Relaxed structures: Pmc21 AlInN2(100) [wurtzite (11-20)] on P-4m2 AlGaAs2(112) [zincblende (110)]

3 cells of AlInN2(100) on 2 of AlGaAs2(112), with [010] along [1-10]; the film is strained by −0.6% and −1.9% in the plane and +1.1% along its normal. The learned potential PET-MAD placed the film on the substrate, for up to three pairs of terminations. DFT then relaxed up to 6 Å on each side of the interface, with the rest of the substrate held and the rest of the film rigid, and the same atoms of each slab alone.

The interface (58 Al, 44 As, 22 Ga, 36 In and 72 N atoms), relaxed in r2SCAN+rVV10:
232
Lattice="5.6511 0 0 0 16.0131 0 0 0 53.76" pbc="T T F"
As 4.044 1.961 6.659
As 4.072 5.956 6.668
As 4.044 9.968 6.659
As 4.072 13.963 6.668
Ga 5.232 3.949 7.344
Al 5.232 7.971 7.333
Ga 5.232 11.956 7.344
Al 5.232 15.978 7.333
Ga 2.84 1.949 8.817
Al 2.84 5.964 8.792
Ga 2.84 9.955 8.817
Al 2.84 13.971 8.792
As 1.424 3.96 8.917
As 1.417 7.957 8.903
As 1.424 11.967 8.917
As 1.417 15.963 8.903
As 4.22 1.963 10.885
Al 5.641 3.962 10.913
As 4.205 5.951 10.865
Ga 5.63 7.954 10.911
As 4.22 9.97 10.885
Al 5.641 11.969 10.913
As 4.205 13.958 10.865
Ga 5.63 15.961 10.911
Al 2.825 1.95 12.893
As 1.413 3.95 12.891
Ga 2.825 5.953 12.893
As 1.413 7.957 12.895
Al 2.825 9.957 12.893
As 1.413 11.956 12.891
Ga 2.825 13.96 12.893
As 1.413 15.964 12.895
As 4.238 1.955 14.893
Ga 0 3.959 14.895
As 4.238 5.963 14.897
Al 0 7.962 14.895
As 4.238 9.962 14.893
Ga 0 11.966 14.895
As 4.238 13.969 14.897
Al 0 15.969 14.895
Ga 2.825 1.965 16.897
As 1.413 3.969 16.899
Al 2.825 5.968 16.897
As 1.413 7.968 16.894
Ga 2.825 9.971 16.897
As 1.413 11.975 16.899
Al 2.825 13.975 16.897
As 1.413 15.974 16.894
As 4.238 1.974 18.9
Al 0 3.974 18.898
As 4.238 5.973 18.896
Ga 0 7.977 18.898
As 4.238 9.981 18.9
Al 0 11.98 18.898
As 4.238 13.98 18.896
Ga 0 15.984 18.898
Al 2.825 1.98 20.9
As 1.413 3.979 20.898
Ga 2.825 5.983 20.9
As 1.413 7.987 20.902
Al 2.825 9.986 20.9
As 1.413 11.986 20.898
Ga 2.825 13.989 20.9
As 1.413 15.993 20.902
As 4.281 2.047 22.789
As 4.277 13.936 22.791
Al 5.561 15.994 22.781
Ga 0.015 4.066 22.945
Ga 0.006 11.912 22.935
As 4.241 6.044 23.003
As 4.251 9.922 22.997
Al 0.143 7.982 23.07
Ga 2.675 2.024 24.575
Al 2.692 13.947 24.591
As 1.383 15.988 24.632
As 1.371 4.011 25.029
As 1.391 11.958 25
Al 2.966 5.898 25.131
Ga 2.984 10.081 25.137
As 1.532 7.989 25.276
As 4.141 14.072 26.416
As 4.079 1.855 26.453
Ga 5.495 16.007 26.491
Al 0.178 3.218 27.12
Al 0.258 12.702 27.103
As 4.534 5.366 27.19
As 4.525 10.643 27.247
Ga 5.597 7.948 27.307
In 3.299 7.852 28.574
N 1.056 2.99 28.744
In 1.315 5.207 28.744
N 3.405 5.61 28.748
In 1.275 10.334 28.728
N 1.018 13.269 28.706
In 3.153 13.46 28.694
In 0.913 15.647 28.685
In 3.035 2.015 28.777
N 3.363 10.916 28.773
N 1.181 8.13 28.866
N 2.884 15.969 29.256
N 4.145 3.085 30.324
N 0.009 0.472 30.448
Al 0.206 2.333 30.395
Al 4.145 4.951 30.416
N 0.181 5.771 30.427
N 4.258 8.449 30.427
N 0.212 11.042 30.425
Al 0.279 12.91 30.436
Al 0.291 7.653 30.489
Al 4.156 10.308 30.46
N 4.27 13.74 30.466
Al 4.021 15.622 30.609
In 1.174 15.667 32.031
In 3.193 2.286 32.077
N 1.084 2.801 32.063
In 1.218 4.952 32.103
N 3.314 5.449 32.073
In 3.221 7.62 32.069
N 1.136 8.124 32.125
In 1.226 10.283 32.119
N 3.308 10.79 32.099
In 3.188 12.953 32.103
N 1.109 13.467 32.074
N 3.235 0.136 32.238
N 0.157 0.416 33.76
Al 0.302 2.289 33.76
N 4.251 3.059 33.761
Al 4.124 4.931 33.76
N 0.157 5.754 33.76
Al 0.302 7.627 33.76
N 4.251 8.397 33.761
Al 4.124 10.269 33.76
N 0.157 11.091 33.76
Al 0.302 12.964 33.76
N 4.251 13.734 33.761
Al 4.124 15.606 33.76
N 3.301 0.095 35.422
In 3.21 2.264 35.423
N 1.132 2.799 35.422
In 1.215 4.967 35.422
N 3.301 5.433 35.422
In 3.21 7.602 35.423
N 1.132 8.137 35.422
In 1.215 10.305 35.422
N 3.301 10.771 35.422
In 3.21 12.94 35.423
N 1.132 13.474 35.422
In 1.215 15.643 35.422
N 0.157 0.416 37.084
Al 0.302 2.289 37.084
N 4.251 3.059 37.085
Al 4.124 4.931 37.084
N 0.157 5.754 37.084
Al 0.302 7.627 37.084
N 4.251 8.397 37.085
Al 4.124 10.269 37.084
N 0.157 11.091 37.084
Al 0.302 12.964 37.084
N 4.251 13.734 37.085
Al 4.124 15.606 37.084
N 3.301 0.095 38.746
In 3.21 2.264 38.747
N 1.132 2.799 38.746
In 1.215 4.967 38.746
N 3.301 5.433 38.746
In 3.21 7.602 38.747
N 1.132 8.137 38.746
In 1.215 10.305 38.746
N 3.301 10.771 38.746
In 3.21 12.94 38.747
N 1.132 13.474 38.746
In 1.215 15.643 38.746
N 0.157 0.416 40.408
Al 0.302 2.289 40.408
N 4.251 3.059 40.409
Al 4.124 4.931 40.408
N 0.157 5.754 40.408
Al 0.302 7.627 40.408
N 4.251 8.397 40.409
Al 4.124 10.269 40.408
N 0.157 11.091 40.408
Al 0.302 12.964 40.408
N 4.251 13.734 40.409
Al 4.124 15.606 40.408
N 3.301 0.095 42.07
In 3.21 2.264 42.072
N 1.132 2.799 42.071
In 1.215 4.967 42.07
N 3.301 5.433 42.07
In 3.21 7.602 42.072
N 1.132 8.137 42.071
In 1.215 10.305 42.07
N 3.301 10.771 42.07
In 3.21 12.94 42.072
N 1.132 13.474 42.071
In 1.215 15.643 42.07
N 0.185 0.401 43.748
Al 0.289 2.28 43.699
N 4.239 3.063 43.745
Al 4.141 4.939 43.702
N 0.185 5.739 43.748
Al 0.289 7.618 43.699
N 4.239 8.401 43.745
Al 4.141 10.277 43.702
N 0.185 11.077 43.748
Al 0.289 12.956 43.699
N 4.239 13.739 43.745
Al 4.141 15.614 43.702
N 3.303 0.146 45.348
N 1.125 2.818 45.349
N 3.303 5.484 45.348
N 1.125 8.155 45.349
N 3.303 10.822 45.348
N 1.125 13.493 45.349
In 3.179 2.312 45.468
In 1.25 4.984 45.468
In 3.179 7.65 45.468
In 1.25 10.321 45.468
In 3.179 12.988 45.468
In 1.25 15.659 45.468
Al 0.09 2.213 46.777
Al 4.339 4.882 46.775
Al 0.09 7.551 46.777
Al 4.339 10.22 46.775
Al 0.09 12.888 46.777
Al 4.339 15.557 46.775
N 0.186 0.467 47.098
N 4.243 3.136 47.096
N 0.186 5.805 47.098
N 4.243 8.474 47.096
N 0.186 11.143 47.098
N 4.243 13.812 47.096

The strained slab of Pmc21 AlInN2(100) [wurtzite (11-20)] alone (36 Al, 36 In and 72 N atoms), relaxed in r2SCAN+rVV10:
144
Lattice="5.6511 0 0 0 16.0131 0 0 0 32" pbc="T T F"
N 3.264 0.186 6.874
In 3.142 2.253 6.879
N 1.147 2.855 6.872
In 1.268 4.922 6.881
N 3.264 5.524 6.874
In 3.142 7.591 6.879
N 1.147 8.193 6.872
In 1.268 10.26 6.881
N 3.264 10.862 6.874
In 3.142 12.928 6.879
N 1.147 13.531 6.872
In 1.268 15.597 6.881
N 0.143 0.461 8.443
N 4.268 3.128 8.441
N 0.142 5.798 8.443
N 4.268 8.466 8.441
N 0.143 11.136 8.443
N 4.268 13.803 8.441
Al 0.306 2.33 8.46
Al 4.105 4.997 8.461
Al 0.306 7.668 8.46
Al 4.105 10.335 8.461
Al 0.306 13.005 8.46
Al 4.105 15.672 8.461
N 3.293 0.142 10.15
In 3.211 2.313 10.121
N 1.12 2.82 10.146
In 1.2 4.991 10.127
N 3.293 5.48 10.15
In 3.211 7.65 10.121
N 1.12 8.158 10.146
In 1.2 10.329 10.127
N 3.293 10.817 10.15
In 3.211 12.988 10.121
N 1.12 13.495 10.146
In 1.2 15.667 10.127
N 0.153 0.448 11.792
Al 0.299 2.321 11.792
N 4.247 3.091 11.793
Al 4.12 4.963 11.792
N 0.153 5.786 11.792
Al 0.299 7.659 11.792
N 4.247 8.429 11.793
Al 4.12 10.301 11.792
N 0.153 11.124 11.792
Al 0.299 12.997 11.792
N 4.247 13.767 11.793
Al 4.12 15.639 11.792
N 3.298 0.128 13.454
In 3.207 2.297 13.456
N 1.128 2.831 13.455
In 1.211 4.999 13.454
N 3.298 5.465 13.454
In 3.207 7.634 13.456
N 1.128 8.169 13.455
In 1.211 10.337 13.454
N 3.298 10.803 13.454
In 3.207 12.972 13.456
N 1.128 13.507 13.455
In 1.211 15.675 13.454
N 0.153 0.448 15.117
Al 0.299 2.321 15.117
N 4.247 3.091 15.118
Al 4.12 4.963 15.117
N 0.153 5.786 15.117
Al 0.299 7.659 15.117
N 4.247 8.429 15.118
Al 4.12 10.301 15.117
N 0.153 11.124 15.117
Al 0.299 12.997 15.117
N 4.247 13.767 15.118
Al 4.12 15.639 15.117
N 3.298 0.128 16.779
In 3.207 2.297 16.78
N 1.128 2.831 16.779
In 1.211 4.999 16.779
N 3.298 5.465 16.779
In 3.207 7.634 16.78
N 1.128 8.169 16.779
In 1.211 10.337 16.779
N 3.298 10.803 16.779
In 3.207 12.972 16.78
N 1.128 13.507 16.779
In 1.211 15.675 16.779
N 0.153 0.448 18.441
Al 0.299 2.321 18.441
N 4.247 3.091 18.442
Al 4.12 4.963 18.441
N 0.153 5.786 18.441
Al 0.299 7.659 18.441
N 4.247 8.429 18.442
Al 4.12 10.301 18.441
N 0.153 11.124 18.441
Al 0.299 12.997 18.441
N 4.247 13.767 18.442
Al 4.12 15.639 18.441
N 3.298 0.128 20.103
In 3.207 2.297 20.104
N 1.128 2.831 20.104
In 1.211 4.999 20.103
N 3.298 5.465 20.103
In 3.207 7.634 20.104
N 1.128 8.169 20.104
In 1.211 10.337 20.103
N 3.298 10.803 20.103
In 3.207 12.972 20.104
N 1.128 13.507 20.104
In 1.211 15.675 20.103
Al 0.285 2.312 21.732
Al 4.137 4.971 21.734
Al 0.285 7.65 21.732
Al 4.137 10.309 21.734
Al 0.285 12.988 21.732
Al 4.137 15.647 21.734
N 0.181 0.433 21.781
N 4.235 3.095 21.778
N 0.181 5.771 21.781
N 4.235 8.433 21.778
N 0.181 11.109 21.781
N 4.235 13.771 21.778
N 3.299 0.178 23.381
N 1.122 2.85 23.382
N 3.299 5.516 23.381
N 1.122 8.188 23.382
N 3.299 10.854 23.381
N 1.122 13.525 23.382
In 3.175 2.344 23.5
In 1.246 5.016 23.501
In 3.175 7.682 23.5
In 1.246 10.354 23.501
In 3.175 13.02 23.5
In 1.246 15.691 23.501
Al 0.087 2.245 24.81
Al 4.335 4.914 24.808
Al 0.087 7.583 24.81
Al 4.335 10.252 24.808
Al 0.087 12.92 24.81
Al 4.335 15.589 24.808
N 0.182 0.499 25.131
N 4.239 3.168 25.128
N 0.182 5.837 25.131
N 4.239 8.506 25.128
N 0.182 11.175 25.131
N 4.239 13.844 25.128

The interface (58 Al, 44 As, 22 Ga, 36 In and 72 N atoms), relaxed in r2SCAN+rVV10:
232
Lattice="5.6511 0 0 0 16.0131 0 0 0 53.76" pbc="T T F"
As 4.044 1.961 6.775
As 4.072 5.956 6.784
As 4.044 9.968 6.775
As 4.072 13.963 6.784
Al 5.232 7.971 7.449
Al 5.232 15.978 7.449
Ga 5.232 3.949 7.46
Ga 5.232 11.956 7.46
Ga 2.84 1.949 8.933
Al 2.84 5.964 8.908
Ga 2.84 9.955 8.933
Al 2.84 13.971 8.908
As 1.424 3.96 9.033
As 1.417 7.957 9.019
As 1.424 11.967 9.033
As 1.417 15.963 9.019
As 4.22 1.963 11.001
Al 5.641 3.962 11.029
As 4.205 5.951 10.981
Ga 5.63 7.954 11.027
As 4.22 9.97 11.001
Al 5.641 11.969 11.029
As 4.205 13.958 10.981
Ga 5.63 15.961 11.027
Al 2.825 1.95 13.009
As 1.413 3.95 13.007
Ga 2.825 5.953 13.009
As 1.413 7.957 13.011
Al 2.825 9.957 13.009
As 1.413 11.956 13.007
Ga 2.825 13.96 13.009
As 1.413 15.964 13.011
As 4.238 1.955 15.009
Ga 0 3.959 15.011
As 4.238 5.963 15.013
Al 0 7.962 15.011
As 4.238 9.962 15.009
Ga 0 11.966 15.011
As 4.238 13.969 15.013
Al 0 15.969 15.011
Ga 2.825 1.965 17.013
As 1.413 3.969 17.015
Al 2.825 5.968 17.013
As 1.413 7.968 17.011
Ga 2.825 9.971 17.013
As 1.413 11.975 17.015
Al 2.825 13.975 17.013
As 1.413 15.974 17.011
As 4.238 1.974 19.016
Al 0 3.974 19.014
As 4.238 5.973 19.012
Ga 0 7.977 19.014
As 4.238 9.981 19.016
Al 0 11.98 19.014
As 4.238 13.98 19.012
Ga 0 15.984 19.014
Al 2.825 1.98 21.016
As 1.413 3.979 21.014
Ga 2.825 5.983 21.016
As 1.413 7.987 21.018
Al 2.825 9.986 21.016
As 1.413 11.986 21.014
Ga 2.825 13.989 21.016
As 1.413 15.993 21.018
As 4.249 1.976 22.959
Ga 5.64 4.011 23.03
As 4.284 9.954 23.02
Ga 5.621 11.972 22.997
As 4.2 13.97 23.002
Al 5.611 15.964 22.98
As 4.243 6.008 23.072
Al 0.088 7.967 23.078
Ga 2.66 1.89 24.794
Al 2.646 13.979 24.89
As 1.447 4.001 25.015
As 1.342 11.931 25.031
As 1.2 15.947 25.027
As 1.641 8.043 25.051
Ga 2.973 10.108 25.066
Al 3.019 5.933 25.218
As 3.925 1.951 26.799
As 3.876 13.871 26.909
Al 0.223 3.212 26.958
Ga 0.266 7.85 27.019
Al 0.126 12.493 27.092
Ga 5.224 15.945 27.065
As 4.544 5.953 27.216
As 4.358 10.238 27.235
N 0.974 2.783 28.623
N 1.297 8.086 28.649
N 2.903 10.704 28.569
N 1.032 13.166 28.61
Al 2.815 12.625 28.787
N 2.46 0.017 28.933
Al 2.632 1.8 28.875
Al 2.878 7.065 28.901
Al 1.221 9.886 28.922
Al 0.914 15.143 28.892
N 2.374 5.379 29.036
Al 0.878 4.528 29.19
In 5.635 1.724 30.322
In 0.136 7.174 30.348
In 3.598 4.46 30.443
In 3.829 9.864 30.42
N 0.27 10.386 30.447
In 0.032 12.572 30.419
In 3.628 15.196 30.397
N 3.563 2.318 30.466
N 3.697 7.724 30.483
N 3.581 12.984 30.467
N 0.059 15.566 30.563
N 5.611 5.038 30.666
N 1.041 2.567 32.038
Al 2.753 1.789 32.123
Al 2.801 7.14 32.125
N 1.107 7.945 32.086
Al 1.017 9.81 32.136
N 2.712 10.606 32.075
Al 2.792 12.486 32.127
N 1.095 13.249 32.113
Al 0.934 4.449 32.175
N 2.609 5.279 32.157
Al 0.957 15.133 32.158
N 2.634 15.936 32.15
In 0.045 1.784 33.783
N 3.617 2.318 33.782
In 3.7 4.487 33.782
N 0.136 4.952 33.782
In 0.045 7.122 33.783
N 3.617 7.656 33.782
In 3.7 9.824 33.782
N 0.136 10.29 33.782
In 0.045 12.459 33.783
N 3.617 12.994 33.782
In 3.7 15.162 33.782
N 0.136 15.628 33.782
Al 2.788 1.808 35.444
N 1.086 2.578 35.445
Al 0.959 4.45 35.444
N 2.643 5.273 35.444
Al 2.788 7.146 35.444
N 1.086 7.916 35.445
Al 0.959 9.788 35.444
N 2.643 10.611 35.444
Al 2.788 12.484 35.444
N 1.086 13.254 35.445
Al 0.959 15.126 35.444
N 2.643 15.948 35.444
In 0.045 1.784 37.107
N 3.617 2.318 37.106
In 3.7 4.487 37.106
N 0.136 4.952 37.106
In 0.045 7.122 37.107
N 3.617 7.656 37.106
In 3.7 9.824 37.106
N 0.136 10.29 37.106
In 0.045 12.459 37.107
N 3.617 12.994 37.106
In 3.7 15.162 37.106
N 0.136 15.628 37.106
Al 2.788 1.808 38.768
N 1.086 2.578 38.769
Al 0.959 4.45 38.768
N 2.643 5.273 38.768
Al 2.788 7.146 38.768
N 1.086 7.916 38.769
Al 0.959 9.788 38.768
N 2.643 10.611 38.768
Al 2.788 12.484 38.768
N 1.086 13.254 38.769
Al 0.959 15.126 38.768
N 2.643 15.948 38.768
In 0.045 1.784 40.431
N 3.617 2.318 40.431
In 3.7 4.487 40.43
N 0.136 4.952 40.43
In 0.045 7.122 40.431
N 3.617 7.656 40.431
In 3.7 9.824 40.43
N 0.136 10.29 40.43
In 0.045 12.459 40.431
N 3.617 12.994 40.431
In 3.7 15.162 40.43
N 0.136 15.628 40.43
Al 2.788 1.808 42.093
N 1.086 2.578 42.093
Al 0.959 4.45 42.093
N 2.643 5.273 42.093
Al 2.788 7.146 42.093
N 1.086 7.916 42.093
Al 0.959 9.788 42.093
N 2.643 10.611 42.093
Al 2.788 12.484 42.093
N 1.086 13.254 42.093
Al 0.959 15.126 42.093
N 2.643 15.948 42.093
N 3.608 2.309 43.744
In 3.697 4.482 43.745
N 0.134 4.97 43.741
N 3.608 7.647 43.744
In 3.697 9.82 43.745
N 0.134 10.307 43.741
N 3.608 12.985 43.744
In 3.697 15.157 43.745
N 0.134 15.645 43.741
In 0.043 1.802 43.754
In 0.043 7.14 43.754
In 0.043 12.478 43.754
Al 2.792 1.816 45.422
N 1.1 2.61 45.438
Al 0.951 4.483 45.419
N 2.64 5.28 45.435
Al 2.792 7.154 45.422
N 1.1 7.948 45.438
Al 0.951 9.82 45.419
N 2.64 10.618 45.435
Al 2.792 12.491 45.422
N 1.1 13.286 45.438
Al 0.951 15.158 45.419
N 2.64 15.956 45.435
In 5.614 1.733 46.986
N 3.623 2.343 47.017
In 3.78 4.401 46.98
N 0.117 5.015 47.011
In 5.614 7.071 46.986
N 3.623 7.681 47.017
In 3.78 9.738 46.98
N 0.117 10.353 47.011
In 5.614 12.408 46.986
N 3.623 13.018 47.017
In 3.78 15.076 46.98
N 0.117 15.69 47.011

The strained slab of Pmc21 AlInN2(100) [wurtzite (11-20)] alone (36 Al, 36 In and 72 N atoms), relaxed in r2SCAN+rVV10:
144
Lattice="5.6511 0 0 0 16.0131 0 0 0 32" pbc="T T F"
N 1.024 2.651 6.857
N 2.621 5.32 6.856
N 1.024 7.989 6.857
N 2.621 10.658 6.856
N 1.024 13.326 6.857
N 2.621 15.996 6.856
Al 2.525 1.73 7.175
Al 1.12 4.399 7.173
Al 2.525 7.068 7.175
Al 1.12 9.737 7.173
Al 2.525 12.406 7.175
Al 1.12 15.074 7.173
In 5.614 1.832 8.496
In 3.683 4.502 8.495
In 5.614 7.17 8.496
In 3.683 9.84 8.495
In 5.614 12.508 8.496
In 3.683 15.178 8.495
N 3.553 2.338 8.614
N 0.093 5.004 8.614
N 3.553 7.675 8.614
N 0.093 10.342 8.614
N 3.553 13.013 8.614
N 0.093 15.679 8.614
N 1.024 2.587 10.22
N 2.618 5.264 10.216
N 1.024 7.925 10.22
N 2.618 10.602 10.216
N 1.024 13.262 10.22
N 2.618 15.94 10.216
Al 2.721 1.803 10.263
Al 0.926 4.462 10.26
Al 2.721 7.141 10.263
Al 0.926 9.8 10.26
Al 2.721 12.479 10.263
Al 0.926 15.137 10.26
In 5.645 1.788 11.897
N 3.567 2.323 11.896
In 3.649 4.491 11.896
N 0.085 4.957 11.896
In 5.645 7.126 11.897
N 3.567 7.661 11.896
In 3.649 9.829 11.896
N 0.085 10.295 11.896
In 5.645 12.464 11.897
N 3.567 12.998 11.896
In 3.649 15.166 11.896
N 0.085 15.632 11.896
Al 2.737 1.813 13.558
N 1.035 2.583 13.559
Al 0.908 4.455 13.558
N 2.592 5.278 13.558
Al 2.737 7.151 13.558
N 1.035 7.921 13.559
Al 0.908 9.793 13.558
N 2.592 10.615 13.558
Al 2.737 12.488 13.558
N 1.035 13.258 13.559
Al 0.908 15.13 13.558
N 2.592 15.953 13.558
In 5.645 1.788 15.221
N 3.567 2.323 15.22
In 3.649 4.491 15.22
N 0.085 4.957 15.22
In 5.645 7.126 15.221
N 3.567 7.661 15.22
In 3.649 9.829 15.22
N 0.085 10.295 15.22
In 5.645 12.464 15.221
N 3.567 12.998 15.22
In 3.649 15.166 15.22
N 0.085 15.632 15.22
Al 2.737 1.813 16.882
N 1.035 2.583 16.883
Al 0.908 4.455 16.882
N 2.592 5.278 16.882
Al 2.737 7.151 16.882
N 1.035 7.921 16.883
Al 0.908 9.793 16.882
N 2.592 10.615 16.882
Al 2.737 12.488 16.882
N 1.035 13.258 16.883
Al 0.908 15.13 16.882
N 2.592 15.953 16.882
In 5.645 1.788 18.546
N 3.567 2.323 18.545
In 3.649 4.491 18.544
N 0.085 4.957 18.544
In 5.645 7.126 18.546
N 3.567 7.661 18.545
In 3.649 9.829 18.544
N 0.085 10.295 18.544
In 5.645 12.464 18.546
N 3.567 12.998 18.545
In 3.649 15.166 18.544
N 0.085 15.632 18.544
Al 2.737 1.813 20.207
N 1.035 2.583 20.208
Al 0.908 4.455 20.207
N 2.592 5.278 20.207
Al 2.737 7.151 20.207
N 1.035 7.921 20.208
Al 0.908 9.793 20.207
N 2.592 10.615 20.207
Al 2.737 12.488 20.207
N 1.035 13.258 20.208
Al 0.908 15.13 20.207
N 2.592 15.953 20.207
In 5.643 1.807 21.868
N 3.558 2.314 21.858
In 3.646 4.486 21.859
N 0.083 4.974 21.855
In 5.643 7.144 21.868
N 3.558 7.652 21.858
In 3.646 9.824 21.859
N 0.083 10.312 21.855
In 5.643 12.482 21.868
N 3.558 12.989 21.858
In 3.646 15.162 21.859
N 0.083 15.649 21.855
Al 2.741 1.82 23.536
Al 0.9 4.487 23.534
N 2.589 5.285 23.549
Al 2.741 7.158 23.536
Al 0.9 9.825 23.534
N 2.589 10.622 23.549
Al 2.741 12.496 23.536
Al 0.9 15.163 23.534
N 2.589 15.96 23.549
N 1.049 2.615 23.552
N 1.049 7.952 23.552
N 1.049 13.29 23.552
In 5.563 1.738 25.1
N 3.572 2.348 25.131
In 3.729 4.405 25.094
N 0.066 5.019 25.125
In 5.563 7.075 25.1
N 3.572 7.685 25.131
In 3.729 9.743 25.094
N 0.066 10.357 25.125
In 5.563 12.413 25.1
N 3.572 13.023 25.131
In 3.729 15.081 25.094
N 0.066 15.695 25.125
